Relaxed structures from a DFT study of Fe on La's site in La2O3 (P-3m1)

They can include metastable forms and reference structures, such as a clean host or a free molecule. Learned potentials proposed many of the starting structures, and made any amorphous part.

A periodic cell (FeLa47O72, charge +2, net moment 7 μB), relaxed in HSE06:
120
Lattice="0 13.5758 0 11.757 -6.7879 0 0 -6.7879 -12.2783" pbc="T T T"
O 5.851 -7.895 -11.386
O 9.797 -7.933 -11.378
O 7.827 -4.545 -11.386
O 1.955 -1.154 -11.38
O 5.867 -1.131 -11.39
O 9.798 -1.144 -11.407
O 0.004 2.281 -11.372
O 3.924 2.28 -11.37
O 7.864 2.252 -11.376
Fe 1.924 -5.668 -11.262
O 0.284 -4.698 -11.263
O 1.949 6.002 -11.266
La 7.813 -9.051 -10.745
La 11.739 -9.081 -10.739
La 9.803 -5.651 -10.734
La 5.895 -5.642 -10.689
La 7.843 -2.266 -10.724
La 3.934 -2.242 -10.698
La 1.958 1.121 -10.738
La 5.897 1.132 -10.739
La 9.851 1.097 -10.698
La 3.883 4.538 -10.745
La 0.008 4.581 -10.708
O 3.452 -4.784 -10.532
O 9.881 -10.247 -9.253
O 5.885 -3.389 -9.282
O 3.899 -0.078 -9.262
O 1.957 3.51 -9.272
O 7.755 -6.772 -9.249
O 9.79 -3.409 -9.204
O 0.002 -0.031 -9.208
O 7.847 -0.006 -9.211
O 5.881 3.429 -9.21
O 4.036 -6.908 -9.084
O 1.913 -3.23 -9.09
O 11.502 -0.141 -9.028
La 9.879 -7.935 -7.692
La 3.905 -4.537 -7.733
La 7.835 -4.527 -7.684
La 11.711 -4.506 -7.703
La 5.872 -1.136 -7.703
La 9.764 -1.136 -7.655
La 1.986 -1.047 -7.673
La 7.849 2.248 -7.697
La 11.713 2.176 -7.711
La 3.944 2.346 -7.713
La 5.993 5.644 -7.664
La 1.851 5.67 -7.728
O 0.061 -2.309 -7.074
O 3.912 -2.287 -7.06
O 5.863 1.149 -7.076
O 1.979 1.197 -7.086
O 3.923 4.606 -7.096
O 1.955 7.922 -7.072
O 9.786 -5.678 -7.047
O 5.865 -5.648 -7.043
O 7.781 -2.296 -7.006
O 11.723 -2.294 -6.985
O 9.758 1.137 -6.965
O 7.912 4.519 -7.043
O 11.744 -4.54 -5.259
O 1.97 -1.087 -5.274
O 5.861 -1.121 -5.273
O 1.927 5.667 -5.287
O 5.939 5.659 -5.253
O 9.866 -7.927 -5.25
O 3.908 -4.55 -5.242
O 7.834 -4.538 -5.225
O 9.75 -1.132 -5.159
O 11.752 2.23 -5.243
O 3.929 2.321 -5.25
O 7.832 2.279 -5.239
La 3.914 4.609 -4.666
La 9.792 -5.662 -4.588
La 5.872 -5.647 -4.592
La 0.045 -2.303 -4.613
La 3.919 -2.285 -4.609
La 7.787 -2.277 -4.574
La 11.737 -2.262 -4.577
La 5.894 1.128 -4.645
La 9.785 1.141 -4.558
La 1.951 1.164 -4.649
La 7.898 4.531 -4.569
La 1.95 7.905 -4.599
O 5.824 -3.361 -3.086
O 3.927 0.036 -3.066
O 1.96 3.41 -3.074
O 9.827 3.416 -3.056
O 3.915 6.697 -3.063
O 1.957 10.236 -3.088
O 9.833 -3.449 -3.021
O 0.104 0.063 -3
O 7.712 0.059 -3.001
O 5.871 3.401 -3.038
O 0.028 6.743 -3.023
O 7.911 6.776 -3.039
La 3.962 2.308 -1.852
La 1.963 -1.081 -1.597
La 0.022 2.249 -1.585
La 7.879 -4.538 -1.526
La 5.852 -1.081 -1.531
La 9.802 -1.141 -1.539
La 7.807 2.254 -1.527
La 1.963 5.633 -1.531
La 5.875 5.637 -1.537
La 9.811 5.654 -1.534
La 0.008 9.065 -1.526
La 3.927 9.07 -1.54
O 7.814 -2.254 -0.9
O 3.859 -2.24 -0.856
O 9.798 1.129 -0.897
O 2.105 1.225 -0.88
O 7.842 4.522 -0.889
O 1.975 7.912 -0.888
O 5.882 7.921 -0.905
O 0.073 11.347 -0.852
O 9.865 -5.635 -0.838
O 11.741 -2.317 -0.846
O 5.741 1.233 -0.778
O 3.931 4.392 -0.792

A periodic cell (FeLa47O72, charge +1, net moment 6 μB), relaxed in HSE06:
120
Lattice="0 13.5758 0 11.757 -6.7879 0 0 -6.7879 -12.2783" pbc="T T T"
O 5.888 -7.933 -11.416
O 9.799 -7.921 -11.386
Fe 1.96 -5.642 -11.436
O 7.806 -4.543 -11.369
O 11.75 -4.486 -11.36
O 1.96 -1.132 -11.385
O 5.877 -1.133 -11.386
O 9.788 -1.144 -11.417
O 7.87 2.245 -11.369
O 3.926 2.302 -11.361
O 0.349 -4.656 -11.268
O 3.572 -4.657 -11.271
O 1.96 6.038 -11.322
La 7.83 -9.058 -10.734
La 11.741 -9.046 -10.747
La 5.803 -5.684 -10.696
La 9.784 -5.641 -10.728
La 3.935 -2.259 -10.748
La 7.846 -2.27 -10.734
La 5.892 1.146 -10.728
La 9.874 1.104 -10.696
La 1.96 1.151 -10.735
La 0.021 4.613 -10.712
La 3.898 4.612 -10.712
O 9.899 -10.245 -9.282
O 5.777 -3.457 -9.283
O 1.96 3.546 -9.278
O 7.833 -6.801 -9.205
O 9.794 -3.397 -9.195
O 0.021 -0.029 -9.224
O 3.898 -0.028 -9.223
O 7.843 -0.013 -9.205
O 5.882 3.39 -9.195
O 4.217 -6.91 -9.074
O 1.961 -3.274 -9.134
O 11.458 -0.123 -9.075
La 9.827 -7.936 -7.707
La 3.962 -4.61 -7.714
La 7.851 -4.553 -7.681
La 11.725 -4.483 -7.699
La 5.848 -1.148 -7.707
La 9.771 -1.138 -7.673
La 1.959 -1.036 -7.677
La 7.825 2.235 -7.681
La 11.714 2.179 -7.713
La 3.951 2.304 -7.699
La 1.96 5.674 -7.735
La 5.904 5.65 -7.673
O 0.042 -2.303 -7.081
O 3.875 -2.304 -7.083
O 1.959 1.189 -7.068
O 1.959 7.923 -7.084
O 9.813 -5.669 -7.045
O 5.917 -5.647 -6.969
O 7.771 -2.307 -7.035
O 5.863 1.118 -7.044
O 9.759 1.141 -6.969
O 0.011 4.521 -7.007
O 3.907 4.52 -7.007
O 7.904 4.481 -7.035
O 9.823 -7.935 -5.279
O 3.924 -4.556 -5.257
O 1.959 -1.086 -5.271
O 5.852 -1.147 -5.28
O 11.752 2.232 -5.257
O 1.96 5.686 -5.278
O 7.859 -4.534 -5.213
O 11.756 -4.518 -5.244
O 9.764 -1.14 -5.189
O 3.92 2.27 -5.244
O 7.817 2.254 -5.213
O 5.912 5.648 -5.189
La 5.888 -5.653 -4.565
La 9.812 -5.68 -4.596
La 0.01 -2.289 -4.631
La 3.909 -2.289 -4.631
La 7.8 -2.277 -4.593
La 5.864 1.108 -4.596
La 9.788 1.134 -4.565
La 1.959 1.161 -4.611
La 3.908 4.55 -4.606
La 7.875 4.51 -4.592
La 0.011 4.55 -4.606
La 1.959 7.916 -4.6
O 11.739 -6.787 -3.085
O 5.836 -3.368 -3.069
O 3.936 0.001 -3.085
O 1.959 3.446 -3.088
O 9.84 3.42 -3.069
O 1.96 10.236 -3.092
O 9.837 -3.434 -3.011
O 7.764 0.001 -3.019
O 5.839 3.354 -3.011
O 0.023 6.769 -3.038
O 3.896 6.769 -3.038
O 7.912 6.79 -3.018
La 11.729 -4.49 -1.645
La 1.96 -1.141 -1.649
La 5.866 -1.128 -1.55
La 9.788 -1.131 -1.551
La 3.948 2.297 -1.644
La 5.888 5.657 -1.551
La 7.88 -4.54 -1.521
La 7.796 2.248 -1.522
La 11.748 2.284 -1.523
La 1.96 5.67 -1.546
La 9.81 5.661 -1.55
La 3.928 9.072 -1.523
O 1.959 1.153 -1.074
O 7.839 -2.274 -0.895
O 11.74 -2.294 -0.857
O 3.856 -2.231 -0.857
O 9.79 1.139 -0.893
O 3.936 4.494 -0.858
O 7.837 4.514 -0.895
O 1.96 7.939 -0.877
O 5.886 7.927 -0.892
O 0.063 11.345 -0.857
O 9.878 -5.624 -0.832
O 5.799 1.163 -0.832

A periodic cell (FeLa47O72, net moment 5 μB), relaxed in HSE06:
120
Lattice="0 13.5758 0 11.757 -6.7879 0 0 -6.7879 -12.2783" pbc="T T T"
Fe 1.96 -5.651 -11.49
O 5.905 -7.936 -11.433
O 9.826 -7.939 -11.374
O 0.32 -4.704 -11.372
O 3.601 -4.704 -11.372
O 7.81 -4.549 -11.369
O 11.756 -4.486 -11.376
O 5.851 -1.151 -11.374
O 1.96 -1.095 -11.441
O 9.773 -1.148 -11.433
O 7.867 2.239 -11.369
O 3.922 2.302 -11.376
O 1.96 6.032 -11.374
La 7.85 -9.063 -10.742
La 5.797 -5.69 -10.717
La 9.803 -5.658 -10.728
La 0.072 -2.312 -10.724
La 3.849 -2.312 -10.725
La 7.828 -2.275 -10.742
La 5.875 1.13 -10.728
La 9.88 1.099 -10.717
La 1.96 1.152 -10.741
La 0.016 4.612 -10.725
La 3.905 4.612 -10.725
O 9.932 -10.264 -9.288
O 5.746 -3.476 -9.287
O 1.96 3.561 -9.304
O 7.83 -6.802 -9.204
O 9.801 -3.392 -9.213
O 0.01 0.005 -9.221
O 3.911 0.005 -9.221
O 7.847 -0.014 -9.204
O 5.876 3.396 -9.213
O 4.201 -6.942 -9.12
O 1.96 -3.053 -9.135
O 11.477 -0.154 -9.12
La 1.96 5.682 -7.755
La 9.811 -7.918 -7.707
La 7.829 -4.553 -7.695
La 3.917 -4.53 -7.74
La 11.732 -4.502 -7.704
La 1.96 -1.123 -7.701
La 5.866 -1.13 -7.707
La 9.792 -1.131 -7.693
La 7.848 2.235 -7.695
La 3.945 2.285 -7.703
La 5.886 5.656 -7.693
La 0.004 9.046 -7.74
O 7.787 -2.306 -7.053
O 1.96 1.21 -7.061
O 7.891 4.482 -7.053
O 1.96 7.935 -7.101
O 11.733 -9.058 -7.016
O 9.796 -5.66 -7.046
O 5.881 -5.631 -6.998
O 3.945 -2.271 -7.016
O 5.881 1.128 -7.046
O 9.797 1.157 -6.998
O 0.024 4.515 -7.016
O 3.897 4.515 -7.016
O 9.781 -7.92 -5.266
O 3.909 -4.535 -5.256
O 5.897 -1.132 -5.266
O 1.96 5.699 -5.29
O 0.012 9.041 -5.256
O 7.839 -4.534 -5.233
O 11.745 -4.525 -5.244
O 1.96 -1.108 -5.226
O 9.779 -1.135 -5.217
O 3.933 2.263 -5.244
O 7.838 2.254 -5.233
O 5.898 5.653 -5.217
La 11.743 -9.052 -4.618
La 5.868 -5.652 -4.59
La 9.794 -5.673 -4.598
La 3.935 -2.265 -4.618
La 7.829 -2.277 -4.6
La 5.884 1.115 -4.598
La 9.809 1.136 -4.59
La 1.96 1.157 -4.638
La 0.022 4.546 -4.619
La 3.899 4.546 -4.619
La 7.849 4.511 -4.6
La 1.96 7.929 -4.612
O 11.701 -6.8 -3.097
O 5.858 -3.377 -3.062
O 3.976 -0.012 -3.097
O 9.819 3.411 -3.063
O 1.96 3.453 -3.136
O 0.018 6.773 -3.051
O 3.902 6.773 -3.051
O 1.96 10.217 -3.059
O 9.819 -3.426 -3.037
O 7.798 0.003 -3.024
O 5.859 3.361 -3.036
O 7.88 6.79 -3.024
La 11.719 -4.506 -1.659
La 1.96 -1.161 -1.67
La 3.959 2.282 -1.659
La 5.884 -1.13 -1.562
La 1.96 5.672 -1.566
La 9.794 5.658 -1.562
La 7.857 -4.546 -1.528
La 9.811 -1.14 -1.535
La 7.821 2.242 -1.528
La 11.755 2.284 -1.533
La 5.867 5.648 -1.535
La 3.923 9.072 -1.533
O 1.96 1.139 -1.134
O 9.851 -5.632 -0.861
O 7.855 -2.279 -0.894
O 3.868 -2.229 -0.876
O 9.802 1.129 -0.885
O 5.827 1.156 -0.861
O 0.005 4.474 -0.879
O 3.915 4.474 -0.879
O 7.823 4.509 -0.894
O 1.96 7.947 -0.895
O 5.876 7.917 -0.885
O 0.052 11.347 -0.877

A periodic cell (FeLa47O72, charge +2, net moment 7 μB), relaxed in DD-r2SCAN (22.5% exact exchange):
120
Lattice="0 13.59 0 11.7693 -6.795 0 0 -6.795 -12.2225" pbc="T T T"
O 9.81 -1.143 -11.353
O 5.854 -7.902 -11.323
O 9.805 -7.939 -11.324
O 7.83 -4.55 -11.327
O 1.958 -1.162 -11.318
O 5.87 -1.138 -11.329
O 7.872 2.25 -11.317
O 0 2.287 -11.314
O 3.926 2.278 -11.314
Fe 1.939 -5.667 -11.214
O 0.3 -4.698 -11.197
O 1.963 6.019 -11.197
La 7.823 -9.063 -10.686
La 11.745 -9.086 -10.685
La 9.81 -5.657 -10.678
La 7.855 -2.266 -10.668
La 1.956 1.123 -10.679
La 5.901 1.13 -10.68
La 3.888 4.534 -10.688
La 0.009 4.589 -10.653
La 5.89 -5.645 -10.641
La 3.938 -2.256 -10.649
La 9.865 1.1 -10.644
O 3.472 -4.782 -10.533
O 9.877 -10.251 -9.212
O 7.782 -6.791 -9.193
O 5.884 -3.398 -9.229
O 9.797 -3.403 -9.164
O 3.902 -0.057 -9.204
O 0.005 -0.026 -9.169
O 7.857 -0.011 -9.167
O 5.886 3.429 -9.169
O 1.955 3.497 -9.227
O 4.031 -6.923 -9.035
O 1.9 -3.24 -9.04
O 11.518 -0.138 -8.989
La 9.88 -7.943 -7.665
La 3.911 -4.541 -7.7
La 7.84 -4.536 -7.655
La 11.724 -4.509 -7.673
La 5.875 -1.139 -7.673
La 7.858 2.246 -7.666
La 11.724 2.175 -7.681
La 3.945 2.34 -7.684
La 1.85 5.677 -7.698
La 9.768 -1.142 -7.621
La 1.983 -1.038 -7.641
La 6.002 5.64 -7.631
O 0.061 -2.311 -7.052
O 3.925 4.609 -7.071
O 5.866 -5.663 -7.019
O 9.797 -5.682 -7.019
O 3.907 -2.289 -7.037
O 7.786 -2.302 -6.977
O 11.735 -2.296 -6.957
O 5.869 1.148 -7.043
O 1.976 1.2 -7.048
O 7.917 4.516 -7.009
O 1.959 7.932 -7.042
O 9.767 1.136 -6.937
O 1.929 5.674 -5.258
O 9.869 -7.937 -5.224
O 3.915 -4.552 -5.215
O 7.838 -4.547 -5.199
O 11.754 -4.543 -5.226
O 1.969 -1.087 -5.243
O 5.864 -1.126 -5.244
O 11.763 2.234 -5.216
O 3.932 2.32 -5.216
O 7.84 2.276 -5.206
O 5.942 5.661 -5.222
O 9.76 -1.135 -5.132
La 5.878 -5.658 -4.562
La 9.802 -5.669 -4.563
La 0.04 -2.302 -4.589
La 3.92 -2.285 -4.583
La 5.898 1.126 -4.616
La 1.95 1.166 -4.616
La 3.915 4.61 -4.64
La 1.952 7.916 -4.57
La 7.797 -2.282 -4.544
La 11.749 -2.264 -4.549
La 9.797 1.139 -4.528
La 7.901 4.53 -4.54
O 5.835 -3.368 -3.061
O 3.929 0.023 -3.052
O 1.959 3.417 -3.06
O 1.96 10.239 -3.07
O 9.833 -3.447 -3.011
O 7.731 0.045 -2.989
O 0.086 0.052 -2.995
O 5.881 3.404 -3.027
O 9.838 3.42 -3.037
O 3.916 6.715 -3.045
O 0.025 6.757 -3.011
O 7.907 6.784 -3.022
La 3.962 2.307 -1.833
La 1.967 -1.088 -1.593
La 0.02 2.255 -1.58
La 7.881 -4.543 -1.523
La 5.857 -1.091 -1.527
La 9.804 -1.14 -1.541
La 7.817 2.258 -1.526
La 1.963 5.639 -1.527
La 5.884 5.643 -1.536
La 9.825 5.661 -1.535
La 0.007 9.075 -1.523
La 3.929 9.072 -1.539
O 7.82 -2.259 -0.894
O 3.862 -2.247 -0.853
O 9.805 1.132 -0.896
O 2.095 1.219 -0.889
O 7.852 4.526 -0.888
O 1.973 7.917 -0.884
O 5.886 7.926 -0.9
O 9.878 -5.638 -0.836
O 11.75 -2.318 -0.848
O 5.75 1.229 -0.784
O 3.934 4.398 -0.796
O 0.076 11.362 -0.848

A periodic cell (FeLa47O72, charge +1, net moment 6 μB), relaxed in DD-r2SCAN (22.5% exact exchange):
120
Lattice="0 13.59 0 11.7693 -6.795 0 0 -6.795 -12.2225" pbc="T T T"
O 5.89 -7.935 -11.365
Fe 1.962 -5.647 -11.37
O 9.802 -1.14 -11.365
O 9.81 -7.927 -11.332
O 7.814 -4.545 -11.317
O 11.762 -4.489 -11.307
O 1.962 -1.137 -11.326
O 5.882 -1.132 -11.332
O 7.878 2.25 -11.317
O 3.93 2.306 -11.308
O 1.962 6.049 -11.26
O 0.354 -4.661 -11.203
O 3.57 -4.661 -11.205
La 7.836 -9.064 -10.68
La 11.75 -9.054 -10.694
La 9.795 -5.645 -10.677
La 3.942 -2.259 -10.695
La 7.856 -2.269 -10.68
La 5.898 1.15 -10.677
La 1.962 1.155 -10.679
La 0.02 4.618 -10.66
La 3.903 4.617 -10.66
La 5.81 -5.686 -10.648
La 9.882 1.109 -10.648
O 9.894 -10.248 -9.239
O 7.835 -6.805 -9.17
O 5.798 -3.453 -9.239
O 9.805 -3.389 -9.162
O 0.02 -0.023 -9.185
O 3.903 -0.023 -9.185
O 7.857 -0.01 -9.17
O 5.887 3.406 -9.162
O 1.962 3.53 -9.234
O 1.962 -3.287 -9.094
O 4.203 -6.913 -9.031
O 11.489 -0.118 -9.031
La 9.837 -7.943 -7.681
La 3.965 -4.617 -7.689
La 7.855 -4.553 -7.657
La 11.742 -4.486 -7.674
La 5.855 -1.148 -7.681
La 1.961 -1.034 -7.65
La 7.837 2.242 -7.657
La 11.728 2.178 -7.689
La 3.951 2.309 -7.674
La 1.962 5.69 -7.714
La 9.782 -1.138 -7.642
La 5.91 5.657 -7.642
O 0.045 -2.305 -7.062
O 3.878 -2.305 -7.062
O 9.822 -5.671 -7.024
O 7.782 -2.305 -7.008
O 5.871 1.124 -7.024
O 1.961 1.189 -7.039
O 0.013 4.527 -6.983
O 3.91 4.527 -6.983
O 7.911 4.49 -7.008
O 1.962 7.936 -7.05
O 5.923 -5.651 -6.945
O 9.769 1.144 -6.945
O 9.835 -7.94 -5.254
O 5.857 -1.145 -5.254
O 1.961 5.694 -5.252
O 3.93 -4.558 -5.231
O 7.866 -4.535 -5.191
O 1.961 -1.089 -5.243
O 9.776 -1.138 -5.165
O 11.763 2.237 -5.231
O -0.001 2.274 -5.217
O 3.924 2.274 -5.217
O 7.827 2.26 -5.191
O 5.916 5.657 -5.165
La 9.82 -5.681 -4.576
La 0.01 -2.29 -4.61
La 3.913 -2.29 -4.61
La 7.811 -2.277 -4.566
La 5.872 1.114 -4.576
La 1.961 1.162 -4.585
La 7.881 4.518 -4.566
La 0.011 4.557 -4.583
La 3.912 4.557 -4.583
La 1.962 7.928 -4.573
La 5.895 -5.657 -4.54
La 9.797 1.138 -4.54
O 11.757 -6.791 -3.069
O 5.845 -3.37 -3.055
O 3.935 0.004 -3.069
O 1.961 3.446 -3.071
O 9.847 3.425 -3.055
O 1.961 10.237 -3.078
O 9.84 -3.429 -3.007
O 7.777 0.004 -3.012
O 5.853 3.366 -3.007
O 0.023 6.779 -3.025
O 3.9 6.779 -3.025
O 7.915 6.8 -3.011
La 11.746 -4.496 -1.641
La 1.962 -1.137 -1.645
La 5.87 -1.126 -1.551
La 9.797 -1.13 -1.554
La 3.947 2.299 -1.641
La 5.895 5.665 -1.553
La 9.823 5.669 -1.551
La 7.885 -4.54 -1.525
La 7.807 2.255 -1.525
La 11.762 2.287 -1.524
La 1.961 5.676 -1.542
La 3.93 9.082 -1.524
O 1.961 1.156 -1.059
O 7.845 -2.272 -0.898
O 11.751 -2.297 -0.858
O 3.859 -2.231 -0.859
O 9.801 1.142 -0.896
O 3.941 4.498 -0.858
O 7.848 4.523 -0.898
O 1.961 7.946 -0.876
O 5.892 7.937 -0.896
O 0.064 11.359 -0.858
O 9.888 -5.625 -0.836
O 5.804 1.169 -0.836

A periodic cell (FeLa47O72, net moment 5 μB), relaxed in DD-r2SCAN (22.5% exact exchange):
120
Lattice="0 13.59 0 11.7693 -6.795 0 0 -6.795 -12.2225" pbc="T T T"
O 5.905 -7.94 -11.374
Fe 1.961 -5.657 -11.415
O 1.961 -1.102 -11.379
O 9.787 -1.145 -11.374
O 9.835 -7.945 -11.315
O 0.322 -4.711 -11.303
O 3.6 -4.711 -11.303
O 7.818 -4.552 -11.311
O 11.767 -4.491 -11.316
O 5.857 -1.15 -11.315
O 7.874 2.243 -11.311
O 3.925 2.304 -11.316
O 1.961 6.042 -11.305
La 7.855 -9.07 -10.681
La 5.805 -5.693 -10.662
La 9.81 -5.663 -10.671
La 0.067 -2.313 -10.668
La 3.855 -2.313 -10.668
La 7.837 -2.275 -10.681
La 5.881 1.132 -10.671
La 9.886 1.102 -10.662
La 1.961 1.151 -10.678
La 0.014 4.615 -10.668
La 3.908 4.615 -10.668
O 1.961 3.542 -9.252
O 9.923 -10.263 -9.24
O 7.829 -6.806 -9.167
O 5.768 -3.468 -9.24
O 9.813 -3.385 -9.174
O 0.012 -0.003 -9.178
O 3.91 -0.003 -9.178
O 7.863 -0.011 -9.167
O 5.879 3.41 -9.173
O 4.183 -6.938 -9.067
O 1.961 -3.083 -9.078
O 11.508 -0.143 -9.067
La 9.821 -7.929 -7.676
La 7.832 -4.553 -7.666
La 3.91 -4.539 -7.714
La 11.748 -4.505 -7.673
La 1.961 -1.126 -7.663
La 5.87 -1.134 -7.676
La 9.802 -1.131 -7.656
La 7.859 2.242 -7.666
La 3.943 2.29 -7.673
La 1.961 5.696 -7.726
La 5.89 5.664 -7.656
La 0.012 9.051 -7.714
O 1.961 7.942 -7.056
O 11.743 -9.069 -6.986
O 9.805 -5.664 -7.022
O 5.885 -5.635 -6.97
O 3.948 -2.274 -6.986
O 7.796 -2.304 -7.022
O 5.886 1.131 -7.022
O 1.961 1.206 -7.028
O 9.806 1.16 -6.97
O 0.023 4.52 -6.986
O 3.899 4.52 -6.986
O 7.895 4.491 -7.022
O 1.961 5.702 -5.255
O 9.791 -7.926 -5.234
O 3.912 -4.54 -5.226
O 7.846 -4.537 -5.206
O 11.756 -4.529 -5.213
O 1.961 -1.113 -5.192
O 5.9 -1.131 -5.234
O 9.79 -1.133 -5.188
O 3.935 2.266 -5.213
O 7.845 2.258 -5.206
O 5.901 5.662 -5.188
O 0.01 9.05 -5.226
La 11.753 -9.065 -4.59
La 5.874 -5.655 -4.562
La 9.801 -5.676 -4.575
La 3.938 -2.27 -4.59
La 7.838 -2.277 -4.569
La 5.89 1.119 -4.575
La 9.818 1.14 -4.562
La 1.961 1.156 -4.605
La 7.854 4.518 -4.569
La 0.019 4.551 -4.59
La 3.903 4.551 -4.59
La 1.961 7.938 -4.578
O 11.722 -6.803 -3.076
O 3.97 -0.008 -3.076
O 1.961 3.448 -3.109
O 5.865 -3.382 -3.044
O 9.822 -3.422 -3.027
O 7.81 0.004 -3.012
O 5.87 3.373 -3.027
O 9.826 3.413 -3.044
O 0.015 6.782 -3.031
O 3.908 6.782 -3.031
O 7.882 6.799 -3.012
O 1.961 10.218 -3.043
La 11.736 -4.512 -1.65
La 1.961 -1.157 -1.661
La 3.956 2.283 -1.65
La 5.887 -1.13 -1.557
La 1.961 5.676 -1.559
La 9.805 5.665 -1.557
La 7.862 -4.546 -1.526
La 9.819 -1.14 -1.532
La 7.83 2.249 -1.526
La 11.768 2.284 -1.528
La 5.873 5.655 -1.532
La 3.924 9.079 -1.528
O 1.961 1.14 -1.111
O 9.86 -5.635 -0.86
O 7.858 -2.277 -0.892
O 3.87 -2.231 -0.873
O 9.81 1.132 -0.882
O 5.832 1.16 -0.86
O 0.003 4.478 -0.874
O 3.919 4.478 -0.874
O 7.833 4.518 -0.892
O 5.881 7.926 -0.882
O 1.961 7.951 -0.889
O 0.052 11.359 -0.873

A periodic cell (FeLa47O72, charge +2, net moment 7 μB), relaxed in r2SCAN:
120
Lattice="0 13.632 0 11.8057 -6.816 0 0 -6.816 -12.2535" pbc="T T T"
O 9.842 -7.967 -11.352
O 5.884 -7.932 -11.361
O 7.858 -4.566 -11.36
O 5.887 -1.137 -11.36
O 9.834 -1.149 -11.383
O 7.893 2.259 -11.353
O 1.966 -1.153 -11.35
O -0.001 2.29 -11.344
O 3.939 2.292 -11.341
Fe 1.905 -5.709 -11.22
O 0.278 -4.722 -11.223
O 1.95 6.021 -11.222
La 7.854 -9.093 -10.714
La 11.797 -9.117 -10.7
La 5.918 -5.674 -10.657
La 9.841 -5.679 -10.705
La 3.944 -2.252 -10.662
La 7.873 -2.277 -10.695
La 1.964 1.133 -10.703
La 5.917 1.137 -10.708
La 9.883 1.1 -10.671
La -0.001 4.595 -10.678
La 3.907 4.563 -10.704
O 3.454 -4.817 -10.495
O 5.905 -3.409 -9.26
O 1.962 3.505 -9.251
O 9.902 -10.28 -9.236
O 7.796 -6.798 -9.229
O 11.8 -6.848 -9.195
O 9.83 -3.412 -9.19
O 3.923 -0.071 -9.239
O 7.886 -0.006 -9.194
O 5.9 3.438 -9.197
O 4.08 -6.923 -9.068
O 1.939 -3.232 -9.071
O 11.557 -0.134 -9.013
La 9.906 -7.963 -7.688
La 3.917 -4.56 -7.728
La 7.866 -4.543 -7.67
La 11.765 -4.526 -7.699
La 1.991 -1.074 -7.67
La 5.897 -1.142 -7.691
La 11.774 2.188 -7.715
La 3.958 2.34 -7.709
La 7.884 2.262 -7.691
La 1.869 5.701 -7.732
La 5.996 5.675 -7.659
La 9.806 -1.139 -7.643
O 0.045 -2.32 -7.065
O 1.985 1.185 -7.083
O 5.891 1.152 -7.064
O 3.931 4.611 -7.085
O 1.965 7.954 -7.056
O 5.893 -5.666 -7.021
O 9.826 -5.697 -7.037
O 3.936 -2.297 -7.042
O 7.816 -2.303 -6.991
O 11.779 -2.302 -6.983
O 9.803 1.148 -6.959
O 7.929 4.544 -7.036
O 11.796 -4.561 -5.251
O 1.971 -1.104 -5.264
O 5.887 -1.124 -5.252
O 1.938 5.691 -5.277
O 9.897 -7.958 -5.236
O 3.923 -4.57 -5.216
O 7.868 -4.553 -5.201
O 11.804 2.24 -5.229
O 3.941 2.32 -5.236
O 7.865 2.292 -5.226
O 5.949 5.682 -5.239
O 9.796 -1.134 -5.145
La 3.924 4.619 -4.65
La 5.897 -5.671 -4.569
La 9.835 -5.683 -4.573
La 0.035 -2.313 -4.597
La 3.935 -2.294 -4.591
La 7.825 -2.281 -4.551
La 11.791 -2.273 -4.566
La 5.92 1.134 -4.63
La 1.956 1.157 -4.635
La 7.918 4.553 -4.553
La 1.957 7.935 -4.578
La 9.829 1.149 -4.544
O 5.852 -3.371 -3.065
O 3.927 0.024 -3.059
O 1.962 3.419 -3.067
O 9.868 3.431 -3.05
O 1.963 10.28 -3.068
O 9.882 -3.459 -3.017
O 0.101 0.058 -3
O 7.749 0.055 -3
O 5.894 3.414 -3.038
O 3.924 6.719 -3.045
O 0.033 6.772 -3.014
O 7.928 6.801 -3.036
La 3.971 2.311 -1.847
La 1.971 -1.091 -1.593
La 0.022 2.26 -1.582
La 7.904 -4.557 -1.534
La 5.878 -1.093 -1.534
La 9.847 -1.147 -1.544
La 7.838 2.261 -1.531
La 1.973 5.658 -1.53
La 5.893 5.658 -1.539
La 9.849 5.676 -1.541
La 0.007 9.102 -1.53
La 3.94 9.109 -1.54
O 7.852 -2.266 -0.905
O 9.836 1.133 -0.902
O 2.11 1.227 -0.862
O 7.871 4.538 -0.893
O 1.982 7.947 -0.887
O 5.902 7.952 -0.907
O 0.069 11.395 -0.851
O 9.904 -5.659 -0.845
O 11.796 -2.33 -0.841
O 3.874 -2.245 -0.848
O 5.759 1.234 -0.78
O 3.942 4.399 -0.786
